Relaxed surfaces of SnTaS2 (P63/mmc)

Miller indices refer to the conventional cell with roughly a = 3.3 Å, c = 17.4 Å. A slab's termination, or an adsorbate's site, needn't be the most stable one. Unless it was free, the lattice is the bulk crystal's, which may come from another functional.

A (0001) slab (4 S, 2 Sn and 2 Ta atoms), relaxed in r2SCAN with the first 3 atoms held:
8
Lattice="3.3282 0 0 -1.6641 2.8823 0 0 0 29.6058" pbc="T T F"
Sn 0 0 13.386
S 0 0 16.22
Ta 0 1.922 17.771
S 0 0 7.499
Ta 1.664 0.961 9.029
S 0 0 10.591
S 0 0 19.316
Sn 0 0 21.945

A (21-32) slab (40 S, 20 Sn and 20 Ta atoms), relaxed in r2SCAN:
80
Lattice="8.8056 0 0 -2.5159 17.6746 0 0 0 25.3286" pbc="T T F"
S 5.303 3.587 6.554
S 1.722 13.001 6.88
Ta 7.095 4.077 7.913
Sn 5.521 8.701 8.112
S 5.614 11.282 8.109
Sn -0.066 17.551 8.109
S 2.434 2.442 8.154
Ta 3.667 12.82 8.287
S 2.51 5.481 8.431
S 5.682 14.293 8.39
Ta 4.401 3.925 8.77
S 8.093 2.34 9.117
Ta 1.006 12.756 9.144
Sn 5.717 16.837 9.119
Sn 2.604 8.077 9.208
S -0.719 5.535 9.457
S 2.618 11.02 9.452
Ta 1.21 3.855 9.781
S 2.636 14.37 9.793
Sn -0.707 8.422 9.879
Sn 2.492 17.165 9.935
S -0.56 11.134 10.21
Ta 6.282 12.639 10.154
S 4.944 2.213 10.352
S -0.548 14.135 10.538
S 4.982 5.34 10.648
Ta 6.858 3.727 10.83
Sn 5.133 8.106 11.144
Sn -0.581 16.934 11.11
Ta 3.247 12.522 11.316
S 1.775 2.108 11.414
S 5.144 10.925 11.467
S 1.772 5.222 11.752
S 5.153 14.035 11.798
Ta 3.648 3.64 11.935
Sn 5.008 16.842 12.227
Sn 1.824 8.006 12.264
Ta 0.086 12.424 12.312
S 7.497 1.99 12.442
S 1.941 10.83 12.572
S 7.493 5.099 12.757
S 1.938 13.938 12.887
Ta 0.543 3.504 13.017
Sn 7.611 7.923 13.065
Sn 1.91 16.762 13.102
Ta 5.787 12.289 13.393
S 4.282 1.893 13.53
S -1.143 10.707 13.577
S 4.291 5.003 13.862
S -1.146 13.82 13.914
Ta 6.188 3.407 14.012
Sn 4.302 7.823 14.185
Sn -1.306 16.67 14.218
Ta 2.576 12.202 14.499
S 4.453 10.589 14.681
S 1.177 1.794 14.791
S 4.49 13.715 14.976
S 1.189 4.794 15.118
Ta 3.152 3.29 15.175
Sn 1.336 7.506 15.45
Sn 4.427 16.438 15.393
S 6.799 1.559 15.535
Ta -0.582 12.073 15.548
S 6.817 4.908 15.876
S 1.348 10.394 15.872
Sn 6.831 7.852 16.12
Ta -0.377 3.173 16.185
S 1.342 13.589 16.212
Sn 1.202 16.767 16.209
Ta 5.034 12.004 16.558
S 3.753 1.636 16.939
S 6.924 10.448 16.897
Ta 5.768 3.108 17.041
S 3.821 4.647 17.219
Sn 3.914 7.228 17.217
S -1.805 13.487 17.175
Sn -1.821 16.052 17.219
Ta 2.339 11.852 17.415
S 7.712 2.928 18.449
S 4.131 12.341 18.774

A (31-42) slab (52 S, 26 Sn and 26 Ta atoms), relaxed in r2SCAN:
104
Lattice="12 0 0 -5.5385 17.6125 0 0 0 24.9678" pbc="T T F"
S 8.573 4.977 6.922
S 1.665 13.061 6.88
S -3.299 11.131 7.77
Ta 7.096 12.888 7.77
S -3.214 14.45 7.84
Sn 8.593 8.523 7.976
Sn 5.635 0.07 8.109
S 5.639 2.618 8.156
Ta 10.175 4.065 8.286
S 5.545 5.613 8.351
Ta 3.497 12.92 8.423
S 5.366 11.297 8.478
S 5.429 14.448 8.669
Sn 5.498 8.143 8.769
S 2.332 2.567 8.9
Ta 7.469 4.118 8.931
Sn -3.128 17.591 8.854
S 2.304 5.533 9.103
Ta 0.747 12.893 9.084
Sn 2.345 8.114 9.534
Sn 5.625 17.254 9.531
S 2.33 11.175 9.586
S 11.067 2.386 9.697
Ta 4.196 4.022 9.663
Ta -2.863 12.796 9.728
S 2.35 14.496 9.829
S -0.943 5.562 9.888
Sn -0.884 8.502 9.973
S -0.891 11.288 10.068
Sn 2.461 17.338 10.07
S -0.915 14.323 10.267
Ta 0.946 3.957 10.411
Ta 6.019 12.748 10.542
S 7.857 2.406 10.586
S 7.819 5.544 10.827
Sn 7.83 8.361 10.951
S 7.846 11.164 11.007
Sn -0.871 17.166 10.972
Ta 9.675 3.945 11.218
S -4.153 14.281 11.19
S 4.608 2.321 11.399
Ta 2.805 12.705 11.457
S 4.593 5.433 11.632
S 4.662 11.09 11.799
Sn -4.148 17.126 11.826
Sn 4.598 8.203 11.863
Ta 6.444 3.851 12.04
S 4.682 14.214 12.026
S 1.395 2.276 12.113
Ta -0.444 12.671 12.145
S 1.397 5.384 12.334
Sn 1.385 8.226 12.484
Sn 4.615 17.032 12.484
S 1.372 11.068 12.634
Ta 3.213 3.781 12.823
S 10.087 2.238 12.942
Ta -3.674 12.6 12.928
S 1.374 14.175 12.855
Sn -1.828 8.248 13.105
Sn 1.378 16.938 13.142
S 10.107 5.362 13.169
S -1.824 11.018 13.336
Ta -0.035 3.746 13.51
S -1.839 14.13 13.569
Ta 5.094 12.507 13.75
S 6.922 2.17 13.778
S 6.923 5.288 13.961
Sn 6.939 8.09 14.016
Sn -1.898 16.898 13.996
S 6.95 10.907 14.141
Ta 8.75 3.704 14.426
S 6.912 14.045 14.382
Ta 1.823 12.494 14.557
S 3.684 2.129 14.701
S 3.66 5.164 14.9
Sn -5.23 16.725 14.897
Sn 3.653 7.949 14.995
S 0.419 1.956 15.139
S 3.713 10.889 15.08
Ta 5.632 3.656 15.24
Ta -1.427 12.43 15.305
S 3.702 14.065 15.27
S 0.439 5.276 15.382
Sn 0.425 8.337 15.434
Sn 3.605 16.81 15.437
Ta 2.022 3.559 15.883
S 0.465 10.919 15.865
Ta 7.3 12.334 16.037
S 0.437 13.884 16.068
Sn 0.359 16.472 16.114
Sn 9.271 8.309 16.199
S 9.34 2.003 16.298
Ta -0.728 3.531 16.545
S 9.404 5.155 16.489
S -2.776 10.838 16.617
Ta 4.595 12.387 16.682
S -2.87 13.834 16.812
Sn -2.866 16.381 16.859
Sn 6.177 7.928 16.992
S 5.983 2.001 17.128
Ta 7.673 3.563 17.198
S 6.068 5.32 17.198
S 6.196 11.474 18.046
S 1.104 3.391 18.088

A (10-13) slab (32 S, 16 Sn and 16 Ta atoms), relaxed in r2SCAN with the first 26 atoms held:
64
Lattice="6.6564 0 0 1.6641 19.5554 0 0 0 25.3199" pbc="T T F"
Ta 1.664 12.224 11.152
Ta 4.992 12.224 11.152
S 3.328 10.408 11.328
S 6.656 10.408 11.328
S 1.664 4.05 11.407
S 4.992 4.05 11.407
Sn 1.664 17.006 11.367
Sn 4.992 17.006 11.367
Ta 3.328 2.234 11.583
Ta 6.656 2.234 11.583
S 1.664 19.548 12.62
S 4.992 19.548 12.62
Sn 1.664 6.591 12.66
Sn 4.992 6.591 12.66
S 3.328 13.19 12.699
S 6.656 13.19 12.699
Ta 3.328 10.949 13.737
Ta 6.656 10.949 13.737
S 1.664 9.133 13.913
S 4.992 9.133 13.913
S 3.328 2.775 13.992
S 6.656 2.775 13.992
Sn 3.328 15.732 13.953
Sn 6.656 15.732 13.953
Ta 1.664 0.959 14.168
Ta 4.992 0.959 14.168
S 6.416 15.183 7.154
S 6.666 2.469 7.497
S 3.343 4.194 7.704
Sn 5.176 8.801 8.064
S 5.075 11.529 8.649
S 1.667 11.71 8.617
Sn 6.565 17.495 8.63
Ta 6.555 13.491 8.714
S 6.695 5.362 8.843
Ta 3.475 13.302 8.895
Ta 1.549 3.446 9.037
Ta 5.128 3.437 9.045
Sn 3.296 18.28 9.041
S 1.69 1.213 10.036
S 4.971 1.23 10.021
Sn 6.957 7.66 10.12
S 1.7 14.507 10.073
Sn 3.316 8.003 10.249
S 5.022 14.528 10.236
Sn 6.621 5.155 15.092
S 6.669 18.256 15.128
Sn 3.6 5.457 15.19
S 1.641 11.951 15.284
S 5.016 11.959 15.278
S 3.336 18.279 15.535
Ta 1.781 9.717 16.284
Ta 4.888 9.729 16.29
Sn 1.68 14.413 16.3
Sn 4.967 14.424 16.291
S 4.998 1.837 16.503
S 3.355 7.832 16.462
S 1.684 1.542 16.709
Ta 5.269 19.447 16.659
Ta 8.068 19.455 16.661
Sn 1.813 4.245 17.246
S 6.666 8.988 17.648
S 3.332 10.735 17.798
S 6.668 18.573 18.404

A (31-40) slab (52 S, 26 Sn and 26 Ta atoms), relaxed in r2SCAN with the first 46 atoms held:
104
Lattice="12 0 0 0 17.5398 0 0 0 25.2923" pbc="T T F"
Sn 11.077 0 10.648
S 11.077 2.834 10.648
S 11.077 5.936 10.648
Sn 11.077 8.77 10.648
S 11.077 11.604 10.648
S 11.077 14.706 10.648
Ta 6 13.155 10.914
Ta 0.923 4.385 11.181
Sn 7.846 0 11.447
S 7.846 2.834 11.447
S 7.846 5.936 11.447
Sn 7.846 8.77 11.447
S 7.846 11.604 11.447
S 7.846 14.706 11.447
Ta 2.769 13.155 11.714
Ta 9.692 4.385 11.98
Sn 4.615 0 12.246
S 4.615 2.834 12.246
S 4.615 5.936 12.246
Sn 4.615 8.77 12.246
S 4.615 11.604 12.246
S 4.615 14.706 12.246
Ta 11.538 13.155 12.513
Ta 6.462 4.385 12.779
Sn 1.385 0 13.046
S 1.385 2.834 13.046
S 1.385 5.936 13.046
Sn 1.385 8.77 13.046
S 1.385 11.604 13.046
S 1.385 14.706 13.046
Ta 8.308 13.155 13.312
Ta 3.231 4.385 13.579
Sn 10.154 0 13.845
S 10.154 2.834 13.845
S 10.154 5.936 13.845
Sn 10.154 8.77 13.845
S 10.154 11.604 13.845
S 10.154 14.706 13.845
Ta 5.077 13.155 14.112
Ta 0 4.385 14.378
Sn 6.923 0 14.645
S 6.923 2.834 14.645
S 6.923 5.936 14.645
Sn 6.923 8.77 14.645
S 6.923 11.604 14.645
S 6.923 14.706 14.645
S 11.866 5.411 6.913
S 1.589 13.136 7.223
Sn 0.091 1.599 7.839
Ta 1.334 4.177 8.138
Ta 7.142 13.168 8.121
S 8.83 2.904 8.156
S 8.777 5.895 8.198
S 8.737 11.496 8.23
S 8.754 14.818 8.218
Sn 8.919 0.318 8.407
Sn 8.729 8.49 8.487
Ta 3.457 13.139 8.74
Ta 10.67 4.385 8.837
S 5.393 11.597 8.909
S 5.376 14.712 8.911
S 5.546 2.892 8.968
S 5.553 5.866 8.965
Sn 5.612 8.455 9.144
Sn 5.585 0.298 9.257
Ta 0.666 13.139 9.438
Ta 7.426 4.396 9.594
S 2.319 5.823 9.678
Sn 2.347 0.055 9.936
S 2.349 2.779 9.894
S 2.295 11.468 10.001
S 2.288 14.813 9.988
Sn 2.329 8.711 10.064
Ta 9.172 13.155 10.102
Ta 4.191 4.379 10.403
Ta 1.809 13.149 14.889
Ta 8.828 4.385 15.191
Sn 3.671 17.481 15.228
S 3.705 2.698 15.291
S 3.712 6.043 15.304
Sn 3.653 8.825 15.356
S 3.651 11.549 15.398
S 3.681 14.593 15.614
Ta 10.574 13.166 15.699
Ta 5.334 4.369 15.854
Sn 0.415 9.068 16.035
Sn 0.388 17.225 16.148
S 0.454 11.662 16.324
S 0.447 14.636 16.328
S 0.607 2.827 16.383
S 0.624 5.942 16.381
Ta 7.33 13.155 16.456
Ta 2.543 4.37 16.553
Sn 9.271 17.26 16.805
Sn 9.081 9.088 16.886
S 9.263 2.726 17.063
S 9.246 6.048 17.074
S 9.17 11.674 17.136
S 9.223 14.665 17.095
Ta 10.858 4.398 17.171
Ta 4.666 12.947 17.155
Sn 5.909 10.369 17.453
S 4.411 4.366 18.07
S 6.134 14.181 18.379

A (10-11) slab (32 S, 16 Sn and 16 Ta atoms), relaxed in r2SCAN with the first 24 atoms held:
64
Lattice="6.6564 0 0 1.6641 17.775 0 0 0 26.2767" pbc="T T F"
S 3.328 1.862 11.213
S 6.656 1.862 11.213
S 3.328 4.923 11.716
S 6.656 4.923 11.716
Ta 1.664 12.202 11.939
Ta 4.992 12.202 11.939
Sn 3.328 7.719 12.176
Sn 6.656 7.719 12.176
Ta 1.664 3.236 12.413
Ta 4.992 3.236 12.413
S 3.328 10.515 12.635
S 6.656 10.515 12.635
S 3.328 13.576 13.138
S 6.656 13.576 13.138
Sn 3.328 16.373 13.598
Sn 6.656 16.373 13.598
S 1.664 1.394 14.057
S 4.992 1.394 14.057
S 1.664 4.455 14.56
S 4.992 4.455 14.56
Ta 3.328 11.734 14.783
Ta 6.656 11.734 14.783
Sn 1.664 7.252 15.02
Sn 4.992 7.252 15.02
S 6.663 13.107 6.998
Sn 6.661 17.513 8.23
S 1.663 2.309 8.342
S 4.993 2.305 8.347
Sn 3.324 17.529 8.252
S 1.664 5.281 8.756
S 4.992 5.284 8.759
Ta 6.658 12.691 9.148
Sn 1.665 7.814 9.45
Sn 4.992 7.816 9.451
Ta 3.328 12.617 9.453
Ta 3.329 3.673 9.59
Ta 6.655 3.672 9.588
S 1.633 10.93 9.726
S 5.024 10.931 9.726
S 1.639 14.136 10.26
S 5.018 14.138 10.258
Sn 1.662 16.92 10.884
Sn 4.996 16.923 10.873
Ta 3.328 2.773 15.286
Ta 6.657 2.782 15.306
S 1.647 10.041 15.52
S 5.01 10.046 15.522
S 1.644 13.118 15.959
S 5.013 13.141 15.957
Sn 1.673 15.833 16.247
Sn 4.986 15.897 16.292
S 6.659 0.781 16.927
S 3.327 0.932 17.115
S 6.656 4.298 17.468
S 3.329 4.041 17.552
Ta 1.777 11.341 17.594
Ta 4.881 11.353 17.589
Sn 6.656 6.986 17.654
Sn 3.33 7.08 17.701
Ta 1.475 2.443 17.774
Ta 5.181 2.441 17.772
S 3.334 9.611 18.34
S 3.326 12.771 18.731
S 6.655 11.075 19.112

A (30-32) slab (44 S, 22 Sn and 22 Ta atoms), relaxed in r2SCAN with the first 34 atoms held:
88
Lattice="3.3282 0 0 0 52.9341 0 0 0 25.4056" pbc="T T F"
Sn 0 8.09 10.793
Sn 1.664 34.557 10.793
S 0 10.907 11.101
S 1.664 37.374 11.101
Ta 1.664 3.626 11.27
Ta 0 47.738 11.27
S 0 13.991 11.439
S 1.664 40.458 11.439
Sn 0 16.808 11.748
Sn 1.664 43.275 11.748
S 0 19.625 12.056
S 1.664 46.092 12.056
Ta 1.664 29.989 12.225
Ta 0 38.811 12.225
S 0 22.708 12.394
S 1.664 49.175 12.394
Sn 0 25.525 12.703
Sn 1.664 51.992 12.703
S 1.664 1.875 13.011
S 0 28.342 13.011
Ta 0 12.24 13.18
Ta 1.664 21.062 13.18
S 1.664 4.959 13.349
S 0 31.426 13.349
Sn 1.664 7.776 13.658
Sn 0 34.243 13.658
S 1.664 10.593 13.966
S 0 37.06 13.966
Ta 0 3.313 14.135
Ta 1.664 47.424 14.135
S 1.664 13.677 14.304
S 0 40.144 14.304
Sn 1.664 16.494 14.613
Sn 0 42.961 14.613
S 1.662 4.191 6.945
S 1.664 30.639 7.572
Ta 0 12.669 7.765
Sn 1.664 8.251 8.15
S 1.664 10.968 8.186
Sn 0 35.062 8.159
S 0 37.642 8.217
S 1.664 14.303 8.435
S 0 40.635 8.457
Ta 3.326 3.948 8.604
Ta 1.659 47.981 8.738
Sn 1.664 17.458 9.127
S 1.664 20.026 9.12
Sn 0 43.157 9.054
S 3.323 46.283 9.154
Ta 0 30.376 9.309
Ta 1.664 39.075 9.38
S 1.664 22.987 9.484
S 3.322 49.56 9.473
Sn 1.664 25.535 9.946
Sn 3.096 52.291 9.984
S 0 2.15 10.118
S 1.664 28.702 10.099
Ta 1.664 12.534 10.267
Ta 0 21.379 10.347
S 0 5.33 10.497
S 1.664 31.801 10.504
S 1.664 19.25 14.901
S 0 45.721 14.909
Ta 0 29.672 15.059
Ta 1.664 38.517 15.139
S 1.664 22.348 15.307
S 0 48.901 15.287
Sn 0.232 51.693 15.422
Sn 1.664 25.516 15.46
S 0.006 1.491 15.933
S 1.664 28.064 15.922
Ta 1.664 11.976 16.025
Ta 0 20.675 16.096
S 0.005 4.768 16.251
S 1.664 31.025 16.286
Sn 1.664 33.593 16.278
Sn 0 7.893 16.352
Ta 1.669 3.069 16.667
Ta 0.003 47.103 16.802
S 0 10.415 16.949
S 1.664 36.748 16.971
S 0 13.408 17.188
Sn 0 15.988 17.247
S 1.664 40.083 17.22
Sn 1.664 42.8 17.256
Ta 0 38.382 17.64
S 1.664 20.412 17.834
S 1.666 46.86 18.461

A (11-21) slab (56 S, 28 Sn and 28 Ta atoms), relaxed in r2SCAN with the first 42 atoms held:
112
Lattice="11.5293 0 0 2.8823 17.6185 0 0 0 26.4967" pbc="T T F"
Sn 2.882 16.99 11.177
Sn 8.647 16.99 11.177
S 5.765 2.193 11.445
S 11.529 2.193 11.445
Ta 1.922 3.737 11.592
Ta 7.686 3.737 11.592
S 5.765 5.281 11.738
S 11.529 5.281 11.738
Sn 5.765 8.102 12.006
Sn 11.529 8.102 12.006
S 5.765 10.923 12.274
S 11.529 10.923 12.274
Ta 3.843 12.467 12.42
Ta 9.608 12.467 12.42
S 5.765 14.011 12.566
S 11.529 14.011 12.566
Sn 5.765 16.833 12.834
Sn 11.529 16.833 12.834
S 2.882 2.035 13.102
S 8.647 2.035 13.102
Ta 4.804 3.579 13.248
Ta 10.568 3.579 13.248
S 2.882 5.124 13.395
S 8.647 5.124 13.395
Sn 2.882 7.945 13.662
Sn 8.647 7.945 13.662
S 2.882 10.766 13.93
S 8.647 10.766 13.93
Ta 6.725 12.31 14.077
Ta 12.49 12.31 14.077
S 2.882 13.854 14.223
S 8.647 13.854 14.223
Sn 2.882 16.675 14.491
Sn 8.647 16.675 14.491
S 5.765 1.878 14.759
S 11.529 1.878 14.759
Ta 1.922 3.422 14.905
Ta 7.686 3.422 14.905
S 5.765 4.966 15.051
S 11.529 4.966 15.051
Sn 5.765 7.788 15.319
Sn 11.529 7.788 15.319
S 10.052 13.052 6.786
S 2.957 12.985 6.953
Ta 12.239 12.911 7.683
Sn 3.043 17.435 7.945
S 5.817 2.216 8.012
S 11.647 2.405 8.064
S 5.653 5.535 8.14
Sn 9.055 17.279 8.203
S 11.609 5.506 8.274
Ta 7.275 3.997 8.561
Ta 1.886 3.96 8.666
Sn 5.678 8.618 8.848
Sn 11.574 8.143 8.896
S 5.699 11.259 8.913
S 11.634 11.088 9.024
S 5.702 14.255 9.142
Ta 3.766 12.753 9.164
Ta 9.901 12.787 9.185
S 11.66 14.461 9.342
Sn 11.856 17.271 9.4
Sn 5.652 16.857 9.555
S 8.751 2.367 9.727
S 2.972 2.219 9.867
Ta 4.809 3.858 9.934
Ta 10.67 3.884 9.919
S 8.703 5.42 9.965
S 2.976 5.498 10.129
Sn 2.916 8.306 10.229
Sn 8.597 8.336 10.259
S 8.629 11.124 10.495
S 2.883 11.056 10.618
Ta 6.646 12.622 10.761
Ta 12.511 12.625 10.764
S 8.623 14.158 10.789
S 2.899 14.185 10.893
S 11.556 10.594 15.606
S 5.743 10.618 15.712
Ta 3.766 12.16 15.737
Ta 9.632 12.154 15.729
S 11.528 13.724 15.876
S 5.757 13.658 15.994
Sn 5.895 16.446 16.245
Sn 11.369 16.511 16.238
S 8.718 1.661 16.388
S 2.949 1.728 16.5
Ta 4.873 3.298 16.57
Ta 10.585 3.278 16.572
S 8.751 4.893 16.639
S 2.95 4.839 16.75
Sn 8.823 7.579 17.049
Sn 2.892 7.901 17.005
S 8.774 10.339 17.159
Ta 7.018 12.001 17.312
Ta 12.425 12.03 17.329
S 2.841 10.527 17.36
S 8.749 13.703 17.456
Sn 2.704 16.191 17.51
S 2.812 13.54 17.57
Sn 8.627 16.619 17.751
Ta 1.567 3.167 17.913
Ta 7.598 3.194 17.852
S 5.794 1.681 18.241
S 11.471 1.599 18.302
S 5.872 4.809 18.401
Sn 6.004 7.403 18.352
S 11.53 4.866 18.492
Sn 11.643 7.443 18.45
Ta 9.361 11.893 18.811
S 11.608 11.808 19.539
S 7.175 11.753 19.711

A (10-10) slab (16 S, 8 Sn and 8 Ta atoms), relaxed in r2SCAN:
32
Lattice="3.3282 0 0 0 17.5398 0 0 0 25.4685" pbc="T T F"
Ta 0 13.155 7.498
S 1.664 11.496 8.039
S 1.664 14.813 8.039
S 1.664 2.915 8.607
S 1.664 5.854 8.607
Sn 1.664 0.356 8.693
Sn 1.664 8.414 8.693
Ta 0 4.385 9.673
Ta 1.664 13.155 10
S 0 11.609 11.007
S 0 14.7 11.007
Sn 0 0.075 11.337
Sn 0 8.694 11.337
S 0 2.831 11.573
S 0 5.939 11.573
Ta 1.664 4.385 12.53
Ta 0 13.155 12.939
S 1.664 11.601 13.896
S 1.664 14.709 13.896
Sn 1.664 8.845 14.132
Sn 1.664 17.464 14.132
S 1.664 2.839 14.462
S 1.664 5.93 14.462
Ta 0 4.385 15.469
Ta 1.664 13.155 15.795
Sn 0 9.126 16.775
Sn 0 17.184 16.775
S 0 11.685 16.861
S 0 14.624 16.861
S 0 2.726 17.43
S 0 6.044 17.43
Ta 1.664 4.385 17.971

A (30-31) slab (44 S, 22 Sn and 22 Ta atoms), relaxed in r2SCAN with the first 33 atoms held:
88
Lattice="3.3282 0 0 1.6641 52.6981 0 0 0 25.9323" pbc="T T F"
Sn 3.328 8.441 11.048
S 3.328 11.271 11.203
Ta 1.664 30.386 11.287
S 3.328 14.369 11.372
Sn 3.328 17.198 11.527
S 3.328 20.028 11.682
Ta 1.664 4.011 11.767
S 3.328 23.125 11.852
Sn 3.328 25.955 12.007
S 3.328 28.785 12.162
Ta 1.664 47.899 12.247
S 3.328 31.882 12.332
Sn 3.328 34.712 12.487
S 3.328 37.541 12.642
Ta 1.664 21.524 12.726
S 3.328 40.639 12.811
Sn 3.328 43.468 12.966
S 3.328 46.298 13.121
Ta 3.328 12.715 13.206
S 3.328 49.396 13.291
Sn 3.328 52.225 13.446
S 1.664 2.357 13.601
Ta 1.664 39.038 13.686
S 1.664 5.454 13.771
Sn 1.664 8.284 13.926
S 1.664 11.113 14.081
Ta 3.328 30.228 14.165
S 1.664 14.211 14.25
Sn 1.664 17.041 14.405
Ta 3.328 3.853 14.645
S 1.664 19.87 14.56
S 1.664 22.968 14.73
Sn 1.664 25.797 14.885
S 1.664 2.574 7.85
Ta 3.328 12.96 7.786
S 1.664 5.574 7.9
Sn 1.664 0.029 8.053
S 1.664 11.274 8.256
Sn 1.664 8.155 8.351
S 1.664 14.6 8.395
S 1.664 20.251 8.743
Ta 3.328 30.529 8.78
Ta 3.328 4.078 8.925
Sn 1.664 17.676 8.878
S 1.664 23.211 8.897
S 1.664 28.843 9.232
Sn 1.664 25.759 9.308
S 1.664 32.154 9.421
S 1.664 37.775 9.697
Ta 3.328 48.053 9.708
Sn 1.664 35.187 9.785
Ta 3.328 21.678 9.873
S 1.664 40.738 9.863
Sn 1.664 43.303 10.221
S 1.664 46.369 10.195
Ta 1.664 12.867 10.276
S 1.664 49.671 10.347
Sn 1.664 52.514 10.689
S 3.328 2.499 10.776
Ta 3.328 39.197 10.83
S 3.328 5.599 10.867
S 1.664 28.661 15.106
Ta 3.328 47.746 15.105
S 1.664 31.724 15.166
Sn 1.664 34.394 15.265
S 1.664 37.285 15.562
Ta 3.328 21.367 15.658
S 1.664 40.588 15.731
Sn 1.664 43.639 15.714
Ta 1.664 12.559 16.06
S 1.664 46.205 16.07
Sn 1.664 51.759 16.093
Ta 3.328 38.905 16.207
S 1.664 49.167 16.236
S 3.328 2.09 16.52
Sn 3.328 8.48 16.606
S 3.328 5.395 16.706
S 3.328 11.024 17.033
Sn 3.328 16.558 17.055
Ta 1.664 30.199 17.095
Ta 1.664 3.712 17.161
S 3.328 13.982 17.193
S 3.328 19.617 17.526
Sn 3.328 26.124 17.585
S 3.328 22.94 17.686
Ta 1.664 21.252 18.143
S 3.328 28.627 18.08
S 3.328 31.646 18.06
